Relaxed structures from a DFT study of the threading screw (c-type) dislocation in ZnO (P63mc)

They can include metastable forms and reference structures, such as a clean host or a free molecule. Learned potentials proposed many of the starting structures, and made any amorphous part.

A clean dipole's atoms and cell (336 O and 336 Zn atoms), relaxed in r2SCAN:
672
Lattice="17.8156 -19.5255 2.6045 20.9341 19.5255 -2.6037 0 0 10.4225" pbc="T T T"
O 17.215 10.666 -1.37
O 23.649 10.706 -1.363
O 15.615 13.459 -1.398
O 20.428 10.694 -1.289
O 25.26 13.514 -1.346
O 18.812 13.501 -1.218
O 22.036 13.515 -1.202
Zn 13.93 8.819 -0.962
Zn 26.926 8.824 -0.982
O 20.4 16.317 -0.978
O 23.645 16.321 -1.022
Zn 25.298 6.033 -0.787
Zn 15.558 11.578 -0.828
Zn 25.302 11.62 -0.806
Zn 15.543 6.028 -0.715
Zn 17.175 8.804 -0.733
Zn 20.425 8.826 -0.662
Zn 23.674 8.835 -0.747
Zn 18.797 11.61 -0.665
Zn 22.048 11.621 -0.659
Zn 18.801 6.034 -0.576
Zn 22.056 6.042 -0.592
Zn 17.166 14.399 -0.609
Zn 23.676 14.405 -0.565
Zn 20.417 14.402 -0.505
Zn 17.184 3.261 -0.409
Zn 20.438 3.265 -0.354
Zn 23.7 3.266 -0.423
Zn 18.769 17.173 -0.269
Zn 22.032 17.182 -0.275
O 4.314 3.288 -0.199
Zn 15.655 0.517 -0.067
Zn 18.863 0.495 -0.065
O 33.25 3.271 0
O 7.502 3.454 0.017
Zn 23.706 -2.267 0.345
Zn 2.674 2.304 0.261
Zn 34.933 2.283 0.333
Zn 14.02 -2.254 0.407
Zn 5.935 2.311 0.369
O 31.634 6.014 0.399
O 28.622 -3.263 0.523
O 8.865 0.857 0.508
O 9.209 6.041 0.513
Zn 26.899 -2.373 0.61
Zn 28.536 -0.091 0.594
Zn 31.687 2.188 0.623
O 29.915 3.137 0.553
O 30.059 8.838 0.656
O 10.789 8.854 0.683
O 30.203 -6.033 0.83
Zn 25.311 -5.074 0.768
O 9.155 -3.07 0.816
O 10.938 3.308 0.786
Zn 33.329 5.077 0.785
O 28.446 6.024 0.839
Zn 12.39 -5.025 0.856
Zn 10.847 -1.92 0.882
Zn 9.079 2.793 0.881
Zn 7.448 5.217 0.899
O 12.415 6.056 0.942
O 7.546 -5.983 0.953
O 30.299 -0.563 1.032
O 26.859 8.847 0.998
O 13.995 8.851 1.018
Zn 10.797 -7.862 1.135
Zn 26.923 -7.875 1.087
Zn 9.118 7.914 1.135
O 15.597 11.648 1.147
Zn 28.516 -5.088 1.241
O 31.876 -3.311 1.219
O 26.791 3.238 1.188
Zn 30.115 5.016 1.179
O 25.21 6.059 1.189
O 17.192 8.818 1.245
O 23.628 8.86 1.23
O 25.255 11.665 1.174
Zn 9.23 -4.992 1.316
O 15.568 5.996 1.266
O 20.414 8.834 1.317
O 18.807 11.644 1.313
O 22.025 11.656 1.319
Zn 30.134 -7.901 1.448
O 5.933 -3.207 1.353
O 13.92 3.149 1.412
Zn 10.747 5.152 1.427
O 18.796 6.01 1.403
O 22.024 6.027 1.389
O 17.207 14.468 1.37
O 23.645 14.458 1.415
Zn 7.602 -7.876 1.501
O 34.992 -3.206 1.533
Zn 12.329 7.931 1.514
Zn 28.522 7.888 1.46
O 20.417 14.453 1.472
Zn 30.14 -2.456 1.553
O 17.168 3.192 1.575
O 20.411 3.213 1.627
O 23.648 3.215 1.558
Zn 13.926 10.723 1.627
Zn 26.912 10.705 1.644
Zn 31.75 -5.193 1.742
O 12.281 0.258 1.682
Zn 28.461 2.403 1.745
Zn 26.881 5.142 1.668
O 18.793 17.247 1.708
O 22.023 17.245 1.705
Zn 5.985 -5.115 1.811
O 4.177 -0.409 1.841
O 25.115 0.385 1.813
Zn 13.907 5.083 1.818
Zn 15.54 7.896 1.799
Zn 25.283 7.935 1.763
Zn 15.548 13.504 1.82
Zn 7.612 -2.369 1.927
O 7.208 -0.47 1.915
O 1.01 -0.416 1.909
O 36.528 -0.417 1.937
O 15.552 0.382 1.903
O 18.799 0.414 1.913
O 22.004 0.418 1.907
Zn 12.235 2.193 1.923
Zn 18.794 7.905 1.947
Zn 22.046 7.919 1.938
Zn 17.17 10.692 1.858
Zn 20.419 10.702 1.944
Zn 23.669 10.721 1.869
Zn 25.3 13.5 1.891
O 33.225 -0.412 1.958
Zn 17.16 5.112 2.038
Zn 23.671 5.133 2.005
Zn 18.787 13.487 2.014
Zn 22.043 13.493 2.029
Zn 20.418 5.127 2.098
O 17.208 -2.39 2.231
O 20.47 -2.377 2.234
Zn 33.327 -2.381 2.194
Zn 4.37 -2.336 2.223
Zn 15.523 2.326 2.245
Zn 25.307 2.319 2.154
O 2.675 2.386 2.244
Zn 23.659 16.268 2.197
O 18.867 -16.247 2.316
O 23.739 -2.386 2.335
O 28.04 0.522 2.305
Zn 18.785 2.342 2.334
Zn 22.044 2.349 2.316
O 34.894 2.362 2.313
Zn 20.406 16.264 2.253
O 15.601 -16.252 2.36
O 13.951 -2.4 2.38
O 5.956 2.415 2.366
O 17.226 -13.482 2.546
O 22.11 -5.151 2.531
O 18.851 -5.149 2.473
Zn 8.605 0.765 2.498
O 20.487 -13.471 2.559
O 18.856 -10.701 2.635
O 17.227 -7.926 2.638
O 20.481 -7.917 2.629
O 15.596 -5.148 2.572
O 26.972 -2.508 2.59
Zn 17.177 -0.455 2.629
Zn 13.852 -0.419 2.611
Zn 2.605 0.452 2.646
O 31.578 2.234 2.622
O 13.965 -13.483 2.692
O 23.72 -13.411 2.723
O 15.598 -10.706 2.709
O 22.104 -10.679 2.711
O 25.349 -5.165 2.748
Zn 26.479 -0.642 2.683
Zn 20.402 -0.447 2.652
Zn 23.561 -0.444 2.7
Zn 31.43 0.192 2.685
Zn 34.885 0.418 2.659
Zn 38.151 0.446 2.652
Zn 5.685 0.474 2.679
O 13.971 -7.923 2.8
O 23.742 -7.925 2.774
O 12.333 -5.128 2.828
O 9.158 2.644 2.824
O 33.277 5.089 2.762
Zn 17.245 -17.224 2.856
O 12.342 -10.704 2.93
Zn 18.839 -3.234 2.943
O 10.66 -2.229 2.948
O 7.516 5.194 2.873
O 25.381 -10.68 2.951
Zn 15.605 -3.223 3.031
Zn 22.077 -3.236 2.988
Zn 4.278 3.252 3.005
Zn 18.859 -14.435 3.099
O 10.74 -7.885 3.118
O 26.992 -7.867 3.069
Zn 33.273 3.137 3.129
O 9.177 7.886 3.115
Zn 15.623 -14.445 3.161
Zn 22.093 -14.423 3.182
Zn 17.24 -6.033 3.187
Zn 20.467 -6.025 3.174
O 28.609 -5.012 3.225
Zn 25.284 -3.269 3.237
O 30.079 5.095 3.168
Zn 17.243 -11.642 3.256
Zn 20.473 -11.632 3.265
Zn 15.628 -8.838 3.34
Zn 18.858 -8.833 3.263
Zn 22.081 -8.815 3.337
Zn 14.007 -6.026 3.347
Zn 23.687 -6.036 3.319
O 9.128 -5.083 3.312
Zn 12.379 -3.205 3.257
Zn 14.011 -11.643 3.404
Zn 23.692 -11.578 3.432
O 30.201 -7.85 3.432
Zn 7.425 3.302 3.405
O 10.806 5.04 3.399
O 28.467 7.883 3.44
O 7.529 -7.866 3.482
O 30.279 -2.142 3.484
O 12.384 7.862 3.494
Zn 12.404 -8.841 3.571
Zn 25.327 -8.803 3.556
Zn 26.932 -5.974 3.626
O 26.794 5.202 3.648
Zn 31.751 6.013 3.622
O 13.986 10.68 3.607
O 26.85 10.695 3.623
Zn 10.785 -11.661 3.685
Zn 10.818 -6.019 3.732
O 31.813 -5.039 3.712
Zn 28.585 -3.074 3.728
O 28.363 2.611 3.721
Zn 30.203 3.222 3.734
Zn 9.11 6.011 3.724
O 25.227 7.94 3.741
O 5.928 -5.042 3.798
O 13.977 5.014 3.801
O 15.585 7.852 3.78
O 17.213 10.667 3.836
O 23.644 10.734 3.848
O 15.633 13.471 3.796
Zn 9.195 -8.832 3.91
Zn 28.533 -8.798 3.888
O 7.503 -2.246 3.926
O 18.814 7.872 3.925
O 22.032 7.893 3.918
Zn 10.716 8.831 3.918
Zn 30.138 8.816 3.89
O 20.427 10.699 3.923
O 25.275 13.542 3.872
Zn 9.13 -3.301 4.014
Zn 10.274 -0.735 4
O 12.356 2.081 3.955
Zn 10.651 3.145 4.029
O 17.196 5.061 4.017
O 23.634 5.079 3.988
O 18.818 13.504 3.995
O 22.045 13.528 4.008
Zn 30.12 -5.984 4.07
O 20.42 5.08 4.076
Zn 28.548 6.006 4.051
Zn 7.594 -6.031 4.171
O 4.319 -2.264 4.213
O 33.406 -2.242 4.166
O 25.248 2.239 4.151
O 15.582 2.254 4.224
Zn 12.322 6.019 4.188
Zn 26.917 8.823 4.226
O 20.431 16.32 4.233
O 23.675 16.342 4.182
Zn 27.998 0.785 4.3
O 18.809 2.284 4.313
O 22.029 2.282 4.298
Zn 13.934 8.822 4.253
Zn 31.655 -3.163 4.41
O 8.985 0.56 4.436
Zn 25.249 6.114 4.443
Zn 15.56 11.595 4.37
Zn 25.302 11.642 4.404
Zn 26.779 3.453 4.479
Zn 15.536 6.011 4.489
Zn 17.168 8.805 4.472
Zn 20.417 8.831 4.549
Zn 23.653 8.869 4.467
Zn 18.793 11.611 4.543
Zn 5.974 -3.255 4.637
O 14.015 -0.568 4.599
O 26.66 -0.642 4.626
O 17.242 -0.525 4.604
O 20.445 -0.506 4.629
O 2.657 0.507 4.621
O 5.819 0.543 4.63
O 34.947 0.524 4.631
O 38.185 0.506 4.628
Zn 13.881 3.2 4.577
Zn 18.791 6.035 4.634
Zn 22.04 6.052 4.62
Zn 22.041 11.636 4.554
Zn 17.171 14.399 4.612
Zn 23.682 14.423 4.644
O 23.631 -0.499 4.674
Zn 20.422 14.407 4.704
O 17.224 -17.15 4.838
Zn 34.96 -3.259 4.788
O 31.603 0.517 4.752
Zn 17.167 3.255 4.813
Zn 23.668 3.265 4.762
O 18.857 -3.274 4.923
Zn 20.422 3.271 4.857
Zn 18.798 17.184 4.923
Zn 22.057 17.19 4.94
O 15.596 -3.282 5.012
O 22.123 -3.27 4.967
Zn 7.429 -0.531 4.958
O 4.325 3.279 4.987
O 15.6 -14.39 5.14
O 18.86 -14.374 5.078
Zn 1.046 -0.491 5.146
Zn 4.253 -0.514 5.144
Zn 33.308 -0.484 5.056
Zn 36.559 -0.485 5.139
Zn 15.615 0.468 5.074
Zn 18.829 0.491 5.142
O 33.304 3.274 5.126
O 22.115 -14.355 5.165
O 17.238 -11.612 5.234
O 20.493 -11.592 5.245
O 18.867 -8.821 5.241
O 17.238 -6.052 5.166
O 20.498 -6.037 5.153
O 12.409 -3.447 5.227
O 25.409 -3.268 5.21
Zn 12.455 0.46 5.153
Zn 22.027 0.513 5.173
Zn 25.22 0.529 5.201
O 15.619 -8.852 5.318
O 22.124 -8.806 5.316
O 14.007 -6.107 5.328
O 23.761 -6.038 5.299
O 13.975 -11.626 5.384
O 23.742 -11.571 5.41
O 7.633 3.169 5.373
Zn 18.852 -16.289 5.545
O 25.386 -8.817 5.537
Zn 17.236 -2.298 5.473
Zn 20.479 -2.297 5.463
Zn 23.725 -2.279 5.544
Zn 2.679 2.299 5.461
Zn 15.602 -16.312 5.594
O 12.35 -8.834 5.554
O 27.026 -6.009 5.61
Zn 13.976 -2.303 5.58
Zn 5.888 2.257 5.617
Zn 34.953 2.272 5.557
O 31.661 6.035 5.61
O 10.747 -11.631 5.667
O 10.703 -6.031 5.723
Zn 18.864 -5.086 5.706
O 11.044 -0.849 5.718
O 30.036 3.268 5.736
O 9.192 6.002 5.702
Zn 17.238 -13.506 5.778
Zn 20.465 -13.485 5.792
Zn 15.634 -5.095 5.789
Zn 22.103 -5.077 5.768
O 28.746 -3.131 5.762
Zn 26.972 -2.186 5.834
Zn 30.122 0.097 5.808
Zn 31.759 2.379 5.824
Zn 14.003 -13.529 5.913
Zn 15.633 -10.72 5.94
Zn 18.858 -10.689 5.868
O 9.125 -8.838 5.892
O 28.602 -8.838 5.868
Zn 17.248 -7.893 5.871
Zn 20.477 -7.876 5.866
O 10.771 8.82 5.898
O 30.069 8.85 5.872
Zn 23.659 -13.446 5.99
Zn 22.08 -10.667 5.955
Zn 14.038 -7.939 6.038
Zn 23.717 -7.879 6.012
O 30.214 -6.02 6.049
Zn 25.331 -5.073 5.997
O 8.973 -3.3 5.996
O 10.751 3.07 6.029
Zn 33.347 5.079 5.982
O 28.456 6.039 6.042
Zn 12.464 -5.21 6.109
Zn 10.832 -2.785 6.09
Zn 9.059 1.917 6.094
Zn 7.517 5.026 6.067
Zn 12.411 -10.707 6.161
Zn 25.329 -10.682 6.179
O 7.495 -6.045 6.151
O 28.357 0.567 6.246
O 12.361 5.981 6.165
O 13.971 8.812 6.232
O 26.857 8.858 6.209
Zn 10.797 -7.905 6.344
Zn 26.942 -7.86 6.293
Zn 9.107 7.861 6.346
O 15.609 11.582 6.348
Zn 28.545 -5.011 6.39
O 31.868 -3.233 6.398
O 26.782 3.316 6.432
O 25.228 6.072 6.42
O 23.631 8.868 6.446
O 25.258 11.681 6.386
Zn 10.677 4.992 6.527
Zn 30.142 5.093 6.454
O 15.584 6.01 6.47
O 17.202 8.802 6.451
O 20.419 8.834 6.528
O 18.812 11.639 6.523
O 22.029 11.661 6.532
Zn 9.165 -5.144 6.637
O 5.99 -3.139 6.622
O 13.976 3.208 6.566
O 18.81 6.007 6.613
O 22.033 6.028 6.599
O 17.206 14.448 6.595
O 23.647 14.471 6.624
Zn 7.584 -7.92 6.723
Zn 30.138 -7.884 6.671
O 23.667 3.21 6.745
Zn 12.303 7.873 6.713
Zn 28.525 7.907 6.662
O 20.423 14.452 6.683
O 35.011 -3.21 6.769
Zn 28.519 2.46 6.767
O 17.198 3.206 6.794
O 20.444 3.21 6.838
Zn 13.918 10.691 6.829
Zn 31.778 -5.137 6.879
O 7.63 -0.248 6.89
Zn 26.911 10.715 6.859
O 18.812 17.247 6.905
O 22.034 17.247 6.92
Zn 6.003 -5.074 7.028
Zn 30.198 -2.398 6.956
O 33.543 -0.379 7.025
Zn 13.923 5.116 7.024
Zn 26.909 5.198 6.955
Zn 15.543 7.903 7.01
Zn 25.285 7.953 6.99
Zn 15.591 13.41 7.048
Zn 7.675 -2.184 7.132
O 1.108 -0.407 7.123
O 4.356 -0.374 7.114
O 36.654 -0.411 7.119
O 15.733 0.411 7.054
O 18.9 0.419 7.121
O 22.131 0.42 7.148
O 12.702 0.473 7.128
Zn 12.296 2.372 7.139
Zn 17.191 10.666 7.074
Zn 23.675 10.732 7.081
Zn 25.308 13.523 7.095
O 25.432 0.415 7.169
Zn 23.678 5.129 7.208
Zn 18.804 7.899 7.159
Zn 22.051 7.92 7.151
Zn 20.427 10.701 7.155
Zn 18.802 13.479 7.226
Zn 22.052 13.499 7.241
Zn 17.169 5.122 7.251
Zn 20.43 5.124 7.311
O 20.502 -2.374 7.445
Zn 33.351 -2.313 7.365
Zn 15.539 2.339 7.435
O 2.699 2.397 7.442
Zn 25.332 2.384 7.405
Zn 23.677 16.278 7.42
O 18.872 -16.252 7.524
O 17.237 -2.384 7.456
O 23.765 -2.361 7.523
Zn 4.386 -2.319 7.455
O 30.619 -0.517 7.518
Zn 18.812 2.346 7.54
Zn 22.076 2.355 7.548
O 34.919 2.394 7.547
Zn 20.42 16.261 7.464
O 15.609 -16.257 7.577
O 13.956 -2.411 7.578
O 5.957 2.406 7.59
O 18.87 -5.152 7.686
O 22.127 -5.136 7.747
Zn 11.305 -0.76 7.71
O 17.238 -13.487 7.757
O 20.505 -13.482 7.771
O 18.869 -10.707 7.847
O 17.239 -7.933 7.85
O 20.498 -7.923 7.843
O 15.613 -5.166 7.771
O 27.081 -2.234 7.833
Zn 6.057 0.426 7.821
Zn 2.731 0.462 7.84
O 31.687 2.516 7.804
O 13.976 -13.483 7.894
O 15.609 -10.716 7.919
O 22.133 -10.703 7.933
Zn 14.225 -0.47 7.892
Zn 17.305 -0.45 7.858
Zn 20.508 -0.444 7.863
Zn 23.773 -0.416 7.87
Zn 27.226 -0.192 7.894
Zn 35.097 0.452 7.913
Zn 38.255 0.455 7.864
Zn 32.179 0.649 7.895
O 23.772 -13.503 7.965
O 13.99 -7.948 8.016
O 23.754 -7.905 7.99
O 25.383 -5.09 7.973
O 10.753 -2.639 8.034
O 7.574 5.132 8.04
O 33.309 5.175 7.962
Zn 17.252 -17.23 8.067
O 12.351 -10.695 8.142
O 12.396 -5.188 8.084
O 25.381 -10.708 8.159
Zn 15.633 -3.248 8.217
Zn 18.875 -3.237 8.152
Zn 22.124 -3.214 8.201
O 9.249 2.231 8.162
Zn 4.303 3.228 8.243
Zn 18.87 -14.44 8.312
O 10.738 -7.878 8.324
O 26.978 -7.9 8.274
Zn 25.386 -3.138 8.34
O 9.164 7.886 8.33
Zn 15.631 -14.444 8.367
Zn 22.098 -14.45 8.413
Zn 17.262 -6.039 8.397
Zn 20.491 -6.026 8.384
O 28.58 -5.096 8.378
O 30.051 5.023 8.438
Zn 17.254 -11.648 8.471
Zn 20.486 -11.639 8.477
Zn 18.873 -8.838 8.474
Zn 22.103 -8.826 8.546
Zn 23.723 -6.002 8.519
Zn 7.53 3.208 8.47
Zn 33.375 3.278 8.45
O 10.78 5.086 8.524
Zn 14.016 -11.643 8.613
Zn 23.716 -11.647 8.641
Zn 15.649 -8.855 8.56
Zn 14.069 -6.073 8.598
O 9.105 -5.034 8.609
Zn 12.486 -3.297 8.616
O 28.464 7.865 8.645
O 7.529 -7.855 8.704
O 30.187 -7.888 8.65
O 28.382 2.153 8.697
O 12.377 7.868 8.695
Zn 12.402 -8.833 8.788
Zn 25.316 -8.834 8.765
Zn 26.908 -6.017 8.831
Zn 31.728 5.988 8.839
O 13.986 10.676 8.812
O 26.871 10.702 8.839
Zn 10.8 -11.645 8.906
Zn 10.802 -6.004 8.934
O 31.862 -5.201 8.859
Zn 28.456 -3.222 8.944
O 30.296 -2.609 8.93
Zn 30.075 3.085 8.942
O 26.849 5.049 8.924
Zn 9.09 6.021 8.945
O 5.934 -5.007 9.011
O 13.98 5.045 9.011
O 15.589 7.862 8.992
O 25.254 7.891 8.965
Zn 9.198 -8.819 9.129
Zn 28.519 -8.83 9.098
O 12.405 2.249 9.139
O 18.818 7.872 9.138
O 22.037 7.884 9.129
Zn 10.709 8.829 9.124
Zn 30.129 8.822 9.098
Zn 9.258 -3.14 9.238
O 7.555 -2.074 9.164
Zn 9.637 0.738 9.214
Zn 10.778 3.304 9.227
O 17.198 5.071 9.231
O 23.64 5.065 9.187
Zn 30.11 -6.01 9.26
O 20.426 5.076 9.289
Zn 28.541 5.997 9.282
Zn 7.588 -6.012 9.398
O 4.328 -2.248 9.434
O 33.41 -2.236 9.362
O 25.254 2.249 9.377
O 15.589 2.267 9.426
Zn 12.314 6.032 9.384
Zn 30.661 -0.782 9.511
O 18.821 2.284 9.521
O 22.052 2.284 9.524
Zn 27.005 3.172 9.621
Zn 31.879 -3.452 9.689
O 10.923 -0.559 9.65
Zn 6.029 -3.192 9.786
O 14.089 -0.54 9.843
O 17.252 -0.504 9.833
O 20.474 -0.5 9.839
O 23.712 -0.519 9.842
O 2.667 0.531 9.814
O 38.213 0.51 9.84
O 5.895 0.575 9.81
O 31.999 0.646 9.837
Zn 13.934 3.257 9.85
O 35.027 0.503 9.886
Zn 34.989 -3.262 9.972
O 27.055 -0.512 9.961
O 17.253 -17.141 10.05
O 18.853 -3.269 10.131
O 15.583 -3.276 10.199
O 22.114 -3.263 10.183
Zn 12.478 0.533 10.173
O 15.613 -14.364 10.347
O 18.87 -14.367 10.29
O 25.354 -3.269 10.336
Zn 4.295 -0.461 10.284
Zn 22.1 0.49 10.35
Zn 25.351 0.49 10.266
O 22.126 -14.373 10.388
O 17.234 -11.591 10.448
O 17.221 -6.037 10.376
O 20.488 -6.037 10.362
Zn 1.08 -0.485 10.353
Zn 7.454 -0.453 10.363
Zn 33.439 -0.526 10.412
Zn 36.631 -0.509 10.385
O 20.492 -11.593 10.454
O 15.596 -8.809 10.537
O 18.859 -8.814 10.452
O 22.12 -8.814 10.523
O 23.747 -6.038 10.5
O 13.979 -11.586 10.591
O 23.749 -11.601 10.617
O 13.951 -6.02 10.572
O 12.275 -3.167 10.584
O 25.371 -8.825 10.746
Zn 17.23 -2.296 10.672
Zn 20.472 -2.291 10.674
Zn 15.647 -16.281 10.804
Zn 18.884 -16.284 10.759
O 12.339 -8.819 10.768
O 26.997 -6.029 10.819
O 10.735 -11.644 10.887
O 10.714 -6.002 10.913
Zn 18.857 -5.082 10.917
Zn 17.254 -13.487 10.99
Zn 20.483 -13.486 11.003
Zn 15.626 -5.074 11.019
Zn 22.093 -5.076 10.973
Zn 14.036 -13.475 11.135
Zn 18.863 -10.683 11.08
O 9.134 -8.826 11.109
O 28.588 -8.841 11.08
Zn 17.244 -7.879 11.083
Zn 20.477 -7.878 11.073
Zn 23.715 -13.497 11.165
Zn 15.633 -10.681 11.154
Zn 22.093 -10.682 11.155
Zn 14.006 -7.879 11.246
Zn 23.707 -7.878 11.217
Zn 12.397 -10.697 11.371
Zn 25.315 -10.686 11.391
